Relaxed point defects in Bi3NiGe2Sb3O18 (P321)

Each is one defect in a periodic cell, named by the atoms that it adds and removes. Nearby atoms may have rearranged, and its site needn't be the most stable one. Unless it was free, the lattice is the bulk crystal's, which may come from another functional.

Bi in place of one O atom (Bi10Ge6Ni3O53Sb9, charge +2, atomic moments summing to 1 μB), loosely relaxed in r2SCAN:
81
Lattice="8.8612 0 -5.0072 -4.4306 7.674 -5.0072 4.4306 7.674 5.0072" pbc="T T T"
Ni 4.534 7.657 -7.765
O 4.494 6.097 -6.623
O 7.5 6.068 -6.496
O 3.239 8.429 -6.527
O 4.4 11.169 -6.436
Bi 1.202 7.639 -5.053
Bi 6.146 4.732 -5.021
Bi 4.75 7.717 -4.982
Bi 6.227 10.593 -4.98
O -2.981 7.035 -3.854
O 3.16 6.787 -3.792
O 8.567 11.711 -3.714
O 7.514 14.351 -3.728
O 8.814 1.587 -3.626
O 5.934 1.938 -3.6
O 7.696 4.126 -3.568
O 4.355 4.155 -3.599
O 1.434 4.523 -3.598
O -0.211 6.719 -3.62
O -1.333 9.367 -3.644
O 1.417 9.483 -3.555
O 3.113 11.841 -3.576
O 5.841 12.145 -3.578
O 8.671 6.661 -3.539
O 7.516 9.26 -3.537
O 4.419 9.248 -3.392
O 5.825 6.824 -3.229
Sb 2.978 5.166 -2.557
Sb -1.607 7.689 -2.618
Ge -0.018 10.226 -2.56
Ge 8.844 10.208 -2.562
Sb 7.476 2.494 -2.476
Ge 4.469 2.581 -2.538
Ge -0.014 5.145 -2.542
Ge 8.937 5.107 -2.474
Sb 2.937 10.201 -2.468
Ge 4.372 12.792 -2.493
Sb 7.41 12.838 -2.531
Sb 7.415 7.645 -2.35
Ni 4.457 7.701 -2.171
O 4.222 1.02 -1.472
O 3.172 3.501 -1.492
O 1.409 5.858 -1.52
O 8.802 8.69 -1.452
O 10.322 10.847 -1.508
O -1.203 11.275 -1.477
O 5.857 13.436 -1.456
O 5.935 3.15 -1.414
O -0.239 3.623 -1.423
O 10.375 5.74 -1.415
O -0.374 8.716 -1.428
O 1.386 10.833 -1.44
O 4.245 11.248 -1.419
O 7.646 11.198 -1.448
O 3.136 13.75 -1.422
O 7.693 5.962 -1.341
O 4.16 6.095 -1.301
O 3.089 8.594 -1.322
O 6.027 8.317 -1.157
Bi 1.463 2.611 -0.103
Bi 1.448 12.771 -0.108
Bi 5.919 5.113 -0.019
Bi 10.411 7.649 -0.021
Bi 1.407 7.671 -0.001
Bi 5.972 10.255 -0.025
O 4.311 4.116 1.366
O 1.478 4.524 1.379
O 8.703 6.666 1.415
O 3.125 6.893 1.38
O 5.823 6.978 1.405
O 4.385 9.268 1.39
O 7.641 9.346 1.355
O 1.418 9.604 1.353
O 3.153 11.899 1.374
Sb 3.02 5.22 2.392
Ni 4.452 7.724 2.445
Sb 7.344 7.697 2.417
Sb 2.992 10.21 2.392
O 4.362 6.168 3.481
O 5.84 8.42 3.477
O 3.166 8.581 3.503

Bi in place of one Ni atom (Bi10Ge6Ni2O54Sb9, charge +1), loosely relaxed in r2SCAN:
81
Lattice="8.8612 0 -5.0072 -4.4306 7.674 -5.0072 4.4306 7.674 5.0072" pbc="T T T"
Bi 4.43 7.672 -7.561
O 4.171 5.981 -6.355
O 6.026 8.295 -6.356
O 3.095 8.741 -6.355
Bi 5.925 5.08 -4.978
Bi 1.438 7.674 -4.981
Bi 5.932 10.263 -4.982
O 8.653 1.74 -3.673
O -2.82 6.978 -3.671
O 7.453 14.3 -3.672
O 4.294 4.139 -3.612
O 7.579 4.294 -3.589
O 1.462 4.437 -3.592
O -0.067 6.635 -3.59
O 8.723 6.719 -3.598
O 3.132 6.833 -3.591
O 5.813 6.963 -3.588
O 4.356 9.22 -3.589
O 7.56 9.321 -3.613
O 1.439 9.556 -3.615
O 3.115 11.863 -3.598
O 5.784 12.083 -3.589
O 5.854 1.925 -3.54
O -1.254 9.307 -3.546
O 8.69 11.778 -3.546
Ge 4.408 2.577 -2.514
Sb 7.335 2.69 -2.49
Ge 0.032 5.051 -2.503
Sb 2.975 5.167 -2.543
Ge 8.902 5.173 -2.503
Sb -1.334 7.646 -2.492
Ni 4.433 7.674 -2.523
Sb 7.334 7.666 -2.546
Ge 0.028 10.238 -2.518
Sb 2.987 10.188 -2.546
Ge 8.854 10.203 -2.514
Sb 7.292 12.681 -2.492
Ge 4.362 12.792 -2.507
O 3.157 3.52 -1.455
O 8.735 3.598 -1.457
O -1.25 5.981 -1.456
O 4.307 6.139 -1.46
O 5.825 8.333 -1.461
O 3.164 8.544 -1.464
O 8.667 8.647 -1.456
O 1.47 10.852 -1.458
O 5.807 13.438 -1.458
O 1.388 0.725 -1.412
O 4.242 1.026 -1.405
O 5.814 3.312 -1.425
O -0.132 3.51 -1.402
O 1.443 5.747 -1.428
O 10.318 5.805 -1.401
O 7.597 6.05 -1.433
O 11.968 8.503 -1.413
O -0.041 8.657 -1.425
O 10.283 10.835 -1.406
O 7.521 11.055 -1.422
O -1.23 11.159 -1.406
O 4.252 11.225 -1.432
O 3.11 13.706 -1.407
O -0.06 13.782 -1.41
Bi 1.545 2.648 -0.06
Bi 10.228 7.691 -0.059
Bi 1.526 12.685 -0.06
Bi 5.888 5.191 0.013
Bi 1.554 7.658 0.013
Bi 5.852 10.177 0.011
O 4.297 4.125 1.418
O 1.471 4.519 1.44
O 8.644 6.685 1.433
O 7.569 9.332 1.418
O 1.423 9.556 1.425
O 3.185 11.81 1.436
O 3.181 6.795 1.474
O 5.818 7.025 1.476
O 4.297 9.195 1.476
Sb 3.007 5.146 2.535
Ni 4.432 7.672 2.545
Sb 7.335 7.703 2.531
Sb 2.955 10.17 2.534

Sb in place of one O atom (Bi9Ge6Ni3O53Sb10, charge +3, atomic moments summing to 1.9 μB), loosely relaxed in r2SCAN:
81
Lattice="8.8612 0 -5.0072 -4.4306 7.674 -5.0072 4.4306 7.674 5.0072" pbc="T T T"
Ni 4.374 7.67 -7.706
O 4.393 6.163 -6.482
O 3.159 8.467 -6.416
O 4.351 11.212 -6.427
Bi 1.209 7.661 -5.121
Bi 6.144 4.773 -5.033
Sb 4.67 7.737 -4.992
Bi 6.143 10.542 -4.997
O 3.226 6.811 -3.914
O 1.486 4.509 -3.655
O -0.186 6.637 -3.712
O 7.526 14.33 -3.695
O 5.914 1.9 -3.551
O 4.383 4.148 -3.607
O 7.673 4.122 -3.591
O 8.66 6.671 -3.593
O -2.984 7.107 -3.588
O -1.324 9.359 -3.565
O 3.121 11.838 -3.609
O 8.695 11.77 -3.61
O 5.87 12.136 -3.586
O 8.784 1.593 -3.534
O 4.355 9.211 -3.519
O 7.536 9.323 -3.546
O 1.395 9.492 -3.513
O 5.775 6.918 -3.398
Ge 0.043 5.083 -2.578
Sb 3.008 5.173 -2.603
Sb -1.406 7.646 -2.614
Ge 4.442 2.574 -2.536
Ge 8.91 5.123 -2.502
Sb 2.928 10.217 -2.485
Ge 8.877 10.213 -2.538
Ge -0.011 10.262 -2.511
Ge 4.383 12.788 -2.526
Sb 7.41 12.804 -2.496
Sb 7.426 2.533 -2.441
Sb 7.403 7.671 -2.429
Ni 4.452 7.722 -2.237
O 1.446 5.891 -1.602
O 4.183 1.023 -1.46
O 3.143 3.512 -1.509
O -1.27 6.041 -1.502
O 8.793 8.664 -1.464
O 10.358 10.816 -1.46
O 4.286 11.224 -1.476
O 5.846 13.453 -1.471
O 5.884 3.166 -1.393
O -0.161 3.586 -1.441
O 10.331 5.767 -1.428
O 7.606 5.973 -1.434
O 4.19 6.112 -1.366
O -0.323 8.712 -1.378
O 1.409 10.897 -1.411
O 7.655 11.178 -1.412
O -1.216 11.271 -1.428
O 3.142 13.728 -1.449
O 3.119 8.613 -1.343
O 6.012 8.317 -1.237
Bi 1.485 2.593 -0.104
Bi 1.464 12.801 -0.077
Bi 5.9 5.13 -0.015
Bi 1.47 7.657 0.021
Bi 10.384 7.662 -0.035
Bi 5.956 10.217 -0.034
O 4.29 4.119 1.39
O 1.466 4.522 1.384
O 8.697 6.664 1.387
O 3.141 6.872 1.401
O 5.813 6.975 1.406
O 4.395 9.231 1.411
O 7.626 9.337 1.355
O 1.438 9.573 1.378
O 3.185 11.852 1.372
Sb 2.998 5.208 2.427
Sb 7.337 7.68 2.409
Sb 3.012 10.182 2.415
Ni 4.456 7.699 2.474
O 4.348 6.146 3.517
O 5.847 8.375 3.516
O 3.184 8.564 3.537

Sb in place of one O atom (Bi9Ge6Ni3O53Sb10, charge +5), loosely relaxed in r2SCAN:
81
Lattice="8.8612 0 -5.0072 -4.4306 7.674 -5.0072 4.4306 7.674 5.0072" pbc="T T T"
Ni 4.387 7.661 -7.629
O 4.37 6.157 -6.392
O 3.119 8.457 -6.384
O 4.363 11.206 -6.424
Bi 1.152 7.68 -5.107
Sb 4.633 7.785 -5.059
Bi 6.158 4.754 -5.024
Bi 6.18 10.588 -5.014
O 3.294 6.915 -3.755
O 1.485 4.504 -3.683
O -0.229 6.628 -3.72
O 5.918 1.891 -3.55
O 4.376 4.148 -3.596
O 7.706 4.1 -3.607
O 8.695 6.681 -3.614
O 4.392 9.198 -3.565
O -1.326 9.352 -3.561
O 3.142 11.825 -3.628
O 8.697 11.793 -3.569
O 5.901 12.209 -3.631
O 7.581 14.416 -3.608
O 8.795 1.552 -3.478
O 5.799 6.955 -3.547
O -3.024 7.079 -3.536
O 7.534 9.343 -3.521
O 1.4 9.487 -3.519
Ge 0.025 5.078 -2.583
Sb 2.997 5.14 -2.582
Sb -1.415 7.649 -2.594
Ge 4.447 2.567 -2.532
Ge 8.927 5.115 -2.517
Sb 7.41 7.662 -2.474
Sb 2.942 10.21 -2.497
Ge 8.867 10.222 -2.506
Ge -0.005 10.256 -2.507
Ge 4.388 12.798 -2.543
Sb 7.404 12.799 -2.46
Sb 7.422 2.54 -2.437
Ni 4.458 7.68 -2.361
O 1.444 5.883 -1.614
O 3.151 3.507 -1.477
O -0.161 3.583 -1.45
O -1.278 6.036 -1.495
O 7.574 5.965 -1.497
O 4.33 11.207 -1.518
O 5.838 13.466 -1.476
O 3.138 13.711 -1.463
O 4.18 1.013 -1.442
O 5.884 3.158 -1.388
O 10.329 5.775 -1.432
O 4.258 6.127 -1.433
O 5.875 8.268 -1.363
O 3.172 8.57 -1.407
O -0.333 8.718 -1.364
O 8.727 8.655 -1.407
O 10.347 10.793 -1.439
O 1.435 10.866 -1.402
O 7.64 11.182 -1.381
O -1.181 11.293 -1.41
Bi 1.481 2.589 -0.105
Bi 10.363 7.672 -0.054
Bi 1.471 12.786 -0.089
Bi 5.918 5.117 0.011
Bi 1.476 7.673 0.027
Bi 5.927 10.225 -0.004
O 4.309 4.115 1.402
O 1.484 4.511 1.387
O 8.685 6.673 1.371
O 3.143 6.874 1.386
O 5.807 6.994 1.388
O 4.373 9.234 1.405
O 7.619 9.344 1.377
O 1.411 9.55 1.413
O 3.175 11.84 1.364
Sb 3.009 5.217 2.42
Sb 7.327 7.676 2.412
Sb 3 10.177 2.423
Ni 4.451 7.702 2.47
O 4.35 6.158 3.514
O 5.842 8.372 3.519
O 3.181 8.561 3.548

Sb in place of one O atom (Bi9Ge6Ni3O53Sb10, charge +4, atomic moments summing to 0.9 μB), loosely relaxed in r2SCAN:
81
Lattice="8.8612 0 -5.0072 -4.4306 7.674 -5.0072 4.4306 7.674 5.0072" pbc="T T T"
Ni 4.371 7.673 -7.736
O 1.405 5.789 -6.451
O 4.38 6.184 -6.457
O 3.171 8.471 -6.422
O 4.356 11.215 -6.425
Bi 1.205 7.696 -5.116
Sb 4.708 7.787 -5.073
Bi 6.142 4.766 -5.033
Bi 6.179 10.586 -5.003
O 3.316 6.901 -3.754
O 1.49 4.491 -3.669
O -0.17 6.641 -3.715
O 7.508 14.334 -3.688
O 4.381 4.141 -3.603
O 7.681 4.132 -3.594
O 8.691 6.683 -3.593
O -2.983 7.105 -3.606
O -1.318 9.366 -3.573
O 3.134 11.824 -3.595
O 8.665 11.769 -3.593
O 5.86 12.148 -3.566
O 8.785 1.597 -3.547
O 5.921 1.892 -3.542
O 5.803 6.912 -3.47
O 4.392 9.198 -3.529
O 7.52 9.325 -3.537
O 1.406 9.498 -3.522
Ge 0.031 5.08 -2.58
Sb 3.007 5.139 -2.582
Sb -1.405 7.649 -2.627
Ge 4.456 2.564 -2.526
Ge 8.924 5.122 -2.501
Sb 7.397 7.663 -2.456
Sb 2.946 10.198 -2.48
Ge 8.845 10.219 -2.51
Ge 0 10.26 -2.51
Ge 4.382 12.788 -2.501
Sb 7.391 12.815 -2.478
Sb 7.434 2.546 -2.447
Ni 4.454 7.67 -2.348
O 1.451 5.862 -1.597
O 3.167 3.507 -1.481
O -1.275 6.044 -1.512
O 7.603 5.982 -1.451
O 4.298 11.208 -1.46
O 4.187 1.009 -1.431
O 5.894 3.155 -1.384
O -0.174 3.584 -1.448
O 10.341 5.761 -1.422
O 4.254 6.117 -1.414
O 3.15 8.551 -1.401
O -0.332 8.714 -1.382
O 8.692 8.682 -1.405
O 10.336 10.801 -1.448
O 1.431 10.856 -1.395
O 7.637 11.199 -1.385
O -1.175 11.294 -1.42
O 3.119 13.713 -1.442
O 5.861 8.274 -1.342
Bi 1.475 2.591 -0.096
Bi 1.448 12.787 -0.077
Bi 5.932 5.11 0.014
Bi 1.462 7.67 0.025
Bi 10.371 7.657 -0.029
Bi 5.942 10.227 -0.008
O 4.312 4.122 1.395
O 1.476 4.515 1.389
O 8.693 6.661 1.406
O 3.139 6.873 1.38
O 5.817 6.998 1.382
O 4.366 9.245 1.394
O 7.628 9.337 1.385
O 1.402 9.552 1.408
O 3.168 11.853 1.37
Sb 3.01 5.217 2.418
Sb 7.33 7.673 2.424
Sb 2.989 10.181 2.419
Ni 4.451 7.71 2.457
O 4.36 6.163 3.498
O 5.836 8.387 3.506
O 3.173 8.556 3.528

Sb in place of one O atom (Bi9Ge6Ni3O53Sb10, charge +2, atomic moments summing to 1 μB), loosely relaxed in r2SCAN:
81
Lattice="8.8612 0 -5.0072 -4.4306 7.674 -5.0072 4.4306 7.674 5.0072" pbc="T T T"
Ni 4.543 7.668 -7.715
O 7.521 6.045 -6.499
O 4.46 6.144 -6.522
O 3.29 8.453 -6.422
O 4.375 11.203 -6.423
Bi 1.172 7.633 -5.058
Bi 6.151 4.779 -5.029
Sb 4.682 7.713 -4.96
Bi 6.166 10.522 -4.998
O 3.226 6.798 -3.867
O -2.998 7.015 -3.817
O 7.494 14.368 -3.681
O 8.814 1.589 -3.589
O 5.94 1.89 -3.551
O 4.369 4.142 -3.598
O 7.681 4.119 -3.568
O 1.454 4.567 -3.639
O -0.237 6.73 -3.62
O 8.652 6.67 -3.573
O -1.355 9.362 -3.614
O 1.389 9.476 -3.555
O 3.114 11.832 -3.593
O 8.667 11.77 -3.64
O 5.868 12.111 -3.578
O 4.359 9.214 -3.497
O 7.539 9.312 -3.538
O 5.79 6.891 -3.295
Ge 0.003 5.154 -2.56
Sb 2.996 5.164 -2.574
Sb -1.628 7.685 -2.58
Sb 7.474 2.496 -2.451
Ge 4.467 2.569 -2.532
Ge 8.915 5.121 -2.488
Ge -0.036 10.223 -2.54
Sb 2.92 10.192 -2.493
Ge 8.873 10.227 -2.54
Ge 4.39 12.772 -2.514
Sb 7.418 12.84 -2.513
Sb 7.41 7.675 -2.389
Ni 4.46 7.707 -2.196
O 1.432 5.887 -1.554
O 4.206 1.011 -1.461
O 3.157 3.497 -1.504
O 8.8 8.689 -1.456
O 10.357 10.841 -1.474
O 4.262 11.21 -1.459
O -1.219 11.271 -1.451
O 5.849 13.423 -1.457
O 5.923 3.143 -1.399
O -0.186 3.623 -1.448
O 10.348 5.765 -1.432
O 7.645 5.983 -1.385
O -0.377 8.708 -1.41
O 1.387 10.825 -1.438
O 7.663 11.203 -1.426
O 3.154 13.732 -1.44
O 4.179 6.089 -1.329
O 3.095 8.588 -1.346
O 6.014 8.352 -1.206
Bi 1.465 2.595 -0.094
Bi 1.455 12.771 -0.097
Bi 5.909 5.108 -0.018
Bi 10.419 7.648 -0.014
Bi 1.419 7.68 0.002
Bi 5.973 10.258 -0.029
O 4.295 4.11 1.378
O 1.465 4.524 1.38
O 8.71 6.651 1.395
O 3.126 6.881 1.381
O 5.824 6.969 1.395
O 4.392 9.256 1.386
O 7.649 9.332 1.353
O 1.436 9.604 1.37
O 3.174 11.891 1.365
Sb 3.004 5.213 2.407
Ni 4.455 7.713 2.445
Sb 7.348 7.677 2.407
Sb 3.015 10.21 2.4
O 4.351 6.161 3.489
O 5.849 8.399 3.476
O 3.187 8.582 3.51

Sb in place of one Ni atom (Bi9Ge6Ni2O54Sb10, charge +1), loosely relaxed in r2SCAN:
81
Lattice="8.8612 0 -5.0072 -4.4306 7.674 -5.0072 4.4306 7.674 5.0072" pbc="T T T"
Sb 4.43 7.673 -7.536
O 4.234 6.058 -6.411
O 5.928 8.31 -6.41
O 3.131 8.651 -6.408
Bi 5.927 5.083 -4.975
Bi 1.439 7.67 -4.977
Bi 5.928 10.264 -4.978
O 8.689 1.637 -3.614
O 5.858 1.913 -3.551
O 4.298 4.135 -3.596
O 7.586 4.249 -3.595
O 1.455 4.454 -3.592
O -0.112 6.651 -3.595
O 8.711 6.705 -3.598
O 3.138 6.821 -3.589
O -2.927 7.001 -3.614
O 5.819 6.974 -3.586
O 4.344 9.22 -3.587
O -1.268 9.311 -3.559
O 7.561 9.328 -3.597
O 1.433 9.554 -3.599
O 8.701 11.788 -3.559
O 3.132 11.858 -3.597
O 5.82 12.113 -3.595
O 7.526 14.381 -3.613
Ge 4.415 2.57 -2.508
Sb 7.354 2.638 -2.494
Ge 0.022 5.072 -2.505
Sb 2.973 5.159 -2.531
Ge 8.889 5.154 -2.507
Sb -1.392 7.659 -2.496
Ni 4.433 7.673 -2.521
Sb 7.341 7.668 -2.535
Ge 0.017 10.235 -2.511
Sb 2.982 10.191 -2.535
Ge 8.856 10.213 -2.508
Sb 7.331 12.722 -2.497
Ge 4.385 12.79 -2.51
O 8.731 3.575 -1.453
O -1.269 5.998 -1.455
O 4.313 6.134 -1.457
O 5.826 8.34 -1.457
O 3.156 8.54 -1.461
O 5.83 13.444 -1.455
O 1.393 0.707 -1.42
O 4.246 1.014 -1.412
O 5.836 3.266 -1.42
O -0.134 3.525 -1.411
O 3.155 3.51 -1.441
O 1.436 5.764 -1.433
O 10.306 5.797 -1.411
O 7.587 6.036 -1.438
O 11.982 8.516 -1.421
O -0.093 8.661 -1.417
O 8.675 8.651 -1.443
O 10.291 10.844 -1.413
O 1.462 10.857 -1.445
O 7.551 11.097 -1.416
O -1.243 11.162 -1.412
O 4.27 11.222 -1.437
O 3.124 13.7 -1.416
O -0.078 13.787 -1.419
Bi 1.528 2.621 -0.051
Bi 10.259 7.689 -0.053
Bi 1.51 12.714 -0.053
Bi 5.894 5.168 0.011
Bi 1.531 7.665 0.011
Bi 5.869 10.193 0.009
O 4.295 4.123 1.423
O 1.462 4.506 1.433
O 8.661 6.682 1.426
O 7.573 9.33 1.422
O 1.423 9.559 1.429
O 3.177 11.825 1.43
O 3.168 6.8 1.463
O 5.82 7.012 1.464
O 4.309 9.205 1.465
Sb 2.993 5.146 2.523
Ni 4.433 7.673 2.533
Sb 7.342 7.691 2.519
Sb 2.962 10.181 2.524

Sb in place of one Bi atom (Bi8Ge6Ni3O54Sb10, charge -1, atomic moments summing to 1 μB), loosely relaxed in r2SCAN:
81
Lattice="8.8612 0 -5.0072 -4.4306 7.674 -5.0072 4.4306 7.674 5.0072" pbc="T T T"
Ni 4.426 7.643 -7.466
O 5.88 3.195 -6.44
O 1.434 5.849 -6.363
O 4.353 6.066 -6.402
O 5.871 8.347 -6.449
O -0.179 8.684 -6.392
O 4.297 11.187 -6.393
O 2.99 8.503 -6.28
Bi 5.946 5.143 -4.993
Sb 1.563 7.654 -4.98
Bi 5.943 10.196 -5.02
O 2.957 6.805 -3.761
O -2.949 6.955 -3.654
O 1.453 9.466 -3.66
O 4.285 4.14 -3.608
O 1.415 4.442 -3.585
O -0.083 6.718 -3.635
O 8.707 6.65 -3.585
O 5.864 6.993 -3.582
O -1.296 9.341 -3.618
O 4.362 9.278 -3.604
O 7.598 9.306 -3.58
O 8.703 11.799 -3.557
O 3.141 11.894 -3.605
O 8.702 1.548 -3.494
O 5.841 1.879 -3.521
O 7.595 4.144 -3.538
O 5.868 12.17 -3.514
O 7.562 14.454 -3.524
Sb 2.932 5.155 -2.574
Sb -1.499 7.674 -2.57
Ge 0.01 10.214 -2.563
Sb 2.983 10.216 -2.566
Ge 4.405 2.578 -2.481
Ge 0.013 5.121 -2.538
Ge 8.872 5.084 -2.493
Ni 4.429 7.706 -2.548
Sb 7.383 7.659 -2.493
Ge 8.872 10.223 -2.503
Ge 4.418 12.807 -2.479
Sb 7.368 2.503 -2.42
Sb 7.404 12.813 -2.447
O 1.428 5.807 -1.456
O -1.269 6.032 -1.49
O 4.264 6.117 -1.519
O 3.132 8.572 -1.479
O -0.152 8.652 -1.477
O 1.442 10.843 -1.524
O -1.237 11.151 -1.457
O 1.388 0.693 -1.426
O 5.835 3.262 -1.412
O 3.11 3.505 -1.449
O -0.151 3.563 -1.431
O 10.305 5.757 -1.418
O 7.599 5.997 -1.421
O 11.997 8.548 -1.436
O 8.768 8.641 -1.447
O 7.58 11.126 -1.408
O 4.28 11.229 -1.444
O 3.13 13.699 -1.412
O -0.11 13.8 -1.435
O 5.966 8.337 -1.344
Bi 1.421 2.557 0.005
Bi 5.869 5.188 -0.032
Bi 1.499 7.693 -0.043
Bi 10.37 7.665 0.029
Bi 5.912 10.149 -0.043
Bi 1.471 12.815 0.033
O 4.3 4.12 1.384
O 1.454 4.462 1.429
O 8.695 6.699 1.449
O 3.153 6.798 1.434
O 7.574 9.326 1.437
O 1.44 9.584 1.402
O 3.162 11.865 1.408
O 5.833 7.002 1.474
O 4.321 9.212 1.452
Sb 2.987 5.135 2.496
Ni 4.427 7.677 2.516
Sb 7.359 7.688 2.537
Sb 2.971 10.21 2.496

Ge in place of one O atom (Bi9Ge7Ni3O53Sb9, charge +2), loosely relaxed in r2SCAN:
81
Lattice="8.8612 0 -5.0072 -4.4306 7.674 -5.0072 4.4306 7.674 5.0072" pbc="T T T"
Ni 4.542 7.677 -7.704
O 7.541 6.034 -6.497
O 4.439 6.175 -6.493
O 3.297 8.469 -6.429
O 4.361 11.222 -6.423
Ge 4.664 7.783 -5.096
Bi 6.096 4.855 -5.013
Bi 1.223 7.664 -5.038
Bi 6.127 10.476 -4.982
O -2.99 7.004 -3.797
O 1.472 4.556 -3.666
O 3.31 6.877 -3.706
O 7.485 14.374 -3.689
O 8.815 1.597 -3.598
O 4.363 4.128 -3.602
O 7.658 4.14 -3.573
O -0.213 6.734 -3.616
O 8.683 6.686 -3.584
O -1.361 9.366 -3.582
O 1.386 9.491 -3.561
O 3.132 11.821 -3.585
O 8.698 11.788 -3.59
O 5.873 12.095 -3.56
O 5.933 1.866 -3.525
O 4.375 9.208 -3.519
O 7.544 9.339 -3.543
O 5.827 6.912 -3.434
Ge 0.01 5.148 -2.563
Sb 3.008 5.155 -2.571
Sb -1.617 7.676 -2.566
Sb 7.476 2.506 -2.458
Ge 4.477 2.563 -2.512
Ge 8.908 5.124 -2.492
Sb 7.384 7.674 -2.451
Ge -0.031 10.221 -2.512
Sb 2.941 10.171 -2.497
Ge 8.857 10.238 -2.497
Ge 4.403 12.767 -2.5
Sb 7.418 12.856 -2.502
Ni 4.461 7.669 -2.383
O 3.187 3.515 -1.477
O -0.158 3.608 -1.463
O 1.451 5.86 -1.547
O 4.219 0.998 -1.414
O 5.928 3.149 -1.392
O 10.337 5.778 -1.435
O 7.617 6.003 -1.414
O 4.277 6.117 -1.414
O 3.125 8.524 -1.421
O -0.362 8.695 -1.397
O 8.686 8.699 -1.409
O 1.415 10.787 -1.417
O 10.344 10.837 -1.434
O 4.271 11.198 -1.438
O 7.638 11.221 -1.402
O -1.212 11.266 -1.417
O 5.846 13.438 -1.448
O 3.144 13.71 -1.437
O 5.853 8.321 -1.349
Bi 1.463 2.591 -0.072
Bi 1.449 12.765 -0.076
Bi 5.931 5.103 0
Bi 10.402 7.648 -0.001
Bi 1.444 7.69 0.005
Bi 5.946 10.253 -0.02
O 4.305 4.108 1.404
O 1.465 4.511 1.394
O 8.709 6.648 1.409
O 3.136 6.857 1.373
O 5.838 6.994 1.381
O 4.359 9.261 1.382
O 7.644 9.33 1.398
O 1.416 9.578 1.418
O 3.168 11.886 1.374
Sb 3.003 5.202 2.43
Ni 4.453 7.711 2.44
Sb 7.352 7.67 2.437
Sb 2.998 10.211 2.432
O 4.361 6.163 3.486
O 5.841 8.397 3.485
O 3.181 8.566 3.515

Ge in place of one O atom (Bi9Ge7Ni3O53Sb9, charge +4, atomic moments summing to 1.9 μB), loosely relaxed in r2SCAN:
81
Lattice="8.8612 0 -5.0072 -4.4306 7.674 -5.0072 4.4306 7.674 5.0072" pbc="T T T"
O 4.421 9.29 -8.423
Ni 4.456 7.722 -7.558
O 7.581 11.28 -6.404
O 4.402 6.301 -6.237
O 3.5 8.576 -6.168
Bi 6.192 4.846 -5.083
Bi 1.183 7.724 -5.113
Bi 6.052 10.509 -5.002
Ge 4.317 7.583 -4.808
O 5.959 7.163 -4.195
O 1.515 4.401 -3.66
O -0.135 6.631 -3.746
O 8.649 6.708 -3.675
O 7.684 4.112 -3.615
O 3.179 6.791 -3.631
O 4.28 9.066 -3.588
O -1.311 9.348 -3.581
O 7.539 9.461 -3.57
O 3.181 11.792 -3.641
O 5.944 12.147 -3.62
O 4.443 4.12 -3.537
O -2.976 7.09 -3.523
O 1.358 9.496 -3.499
O 8.81 11.878 -3.48
O 7.551 14.435 -3.549
O 5.988 1.791 -3.421
Ge 0.064 5.028 -2.602
Ge 8.872 5.189 -2.55
Sb -1.357 7.634 -2.629
Sb 7.328 7.724 -2.631
Ge 4.419 12.765 -2.552
Ge 4.493 2.522 -2.504
Sb 3.014 5.041 -2.532
Sb 2.91 10.214 -2.486
Ge 8.883 10.244 -2.49
Ge -0.044 10.292 -2.493
Sb 7.433 12.849 -2.45
Sb 7.473 2.587 -2.391
Ni 4.326 7.654 -2.257
O 1.461 5.798 -1.593
O -1.223 6.009 -1.552
O 7.43 6.013 -1.639
O -0.167 3.552 -1.456
O 10.276 5.857 -1.466
O 5.861 8.264 -1.464
O 8.665 8.648 -1.488
O 4.355 11.177 -1.529
O 5.84 13.463 -1.464
O 3.147 13.68 -1.489
O 4.168 0.966 -1.422
O 3.179 3.42 -1.438
O 8.749 3.676 -1.383
O 4.267 6.06 -1.387
O -0.344 8.726 -1.369
O 10.366 10.74 -1.42
O 1.391 10.959 -1.439
O 7.669 11.234 -1.357
O 5.911 3.094 -1.315
O 3.059 8.698 -1.289
Bi 1.46 2.564 -0.086
Bi 10.359 7.692 -0.057
Bi 1.46 12.821 -0.079
Bi 5.923 5.123 -0.003
Bi 1.487 7.684 0.009
Bi 5.956 10.179 -0.045
O 3.195 11.831 1.343
O 4.262 4.138 1.408
O 1.443 4.537 1.386
O 8.697 6.634 1.351
O 3.142 6.879 1.39
O 5.811 6.986 1.369
O 4.396 9.225 1.406
O 7.68 9.309 1.373
O 1.412 9.562 1.379
Sb 2.961 5.224 2.434
Sb 7.337 7.643 2.395
Sb 2.999 10.164 2.403
Ni 4.456 7.691 2.466
O 4.32 6.15 3.523
O 5.86 8.344 3.515
O 3.192 8.548 3.531
